Relaxed crystal structures

NbNiBe2 (R-3m), relaxed in r2SCAN:
{"group": "R-3m", "cell": {"a": 4.616, "c": 21.474}, "sites": [["Nb", "3a", 0, 0, 0], ["Nb", "6c", 0, 0, 0.1413], ["Ni", "3b", 0, 0, 0.5], ["Ni", "6c", 0, 0, 0.3327], ["Be", "18h", 0.4993, 0.5007, 0.0828]]}

Nb3Ni7B2 (R-3m), relaxed in r2SCAN:
{"group": "R-3m", "cell": {"a": 4.844, "c": 20.245}, "sites": [["Nb", "3a", 0, 0, 0], ["Nb", "6c", 0, 0, 0.1412], ["Ni", "3b", 0, 0, 0.5], ["B", "6c", 0, 0, 0.3332], ["Ni", "18h", 0.5009, 0.4991, 0.0704]]}

NbNi2Be (R-3m), relaxed in r2SCAN:
{"group": "R-3m", "cell": {"a": 4.799, "c": 20.788}, "sites": [["Nb", "3a", 0, 0, 0], ["Nb", "6c", 0, 0, 0.1347], ["Be", "3b", 0, 0, 0.5], ["Be", "6c", 0, 0, 0.3334], ["Ni", "18h", 0.5009, 0.4991, 0.0815]]}

Nb2Ni3Al (P63/mmc), relaxed in r2SCAN:
{"group": "P6_3/mmc", "cell": {"a": 4.892, "c": 7.732}, "sites": [["Nb", "4f", "1/3", "2/3", 0.0657], ["Al", "2a", 0, 0, 0], ["Ni", "6h", 0.8289, 0.6578, 0.25]]}

Nb2Ni3Al (R-3m), relaxed in r2SCAN:
{"group": "R-3m", "cell": {"a": 4.877, "c": 11.681}, "sites": [["Nb", "6c", 0, 0, 0.3776], ["Al", "3a", 0, 0, 0], ["Ni", "9d", 0.5, 0, 0.5]]}

NbCoNi (Imma), relaxed in r2SCAN:
{"group": "Imma", "cell": {"a": 4.8, "b": 4.697, "c": 6.849}, "sites": [["Nb", "4e", 0, 0.25, 0.3725], ["Co", "4a", 0, 0, 0], ["Ni", "4d", 0.25, 0.25, 0.75]]}
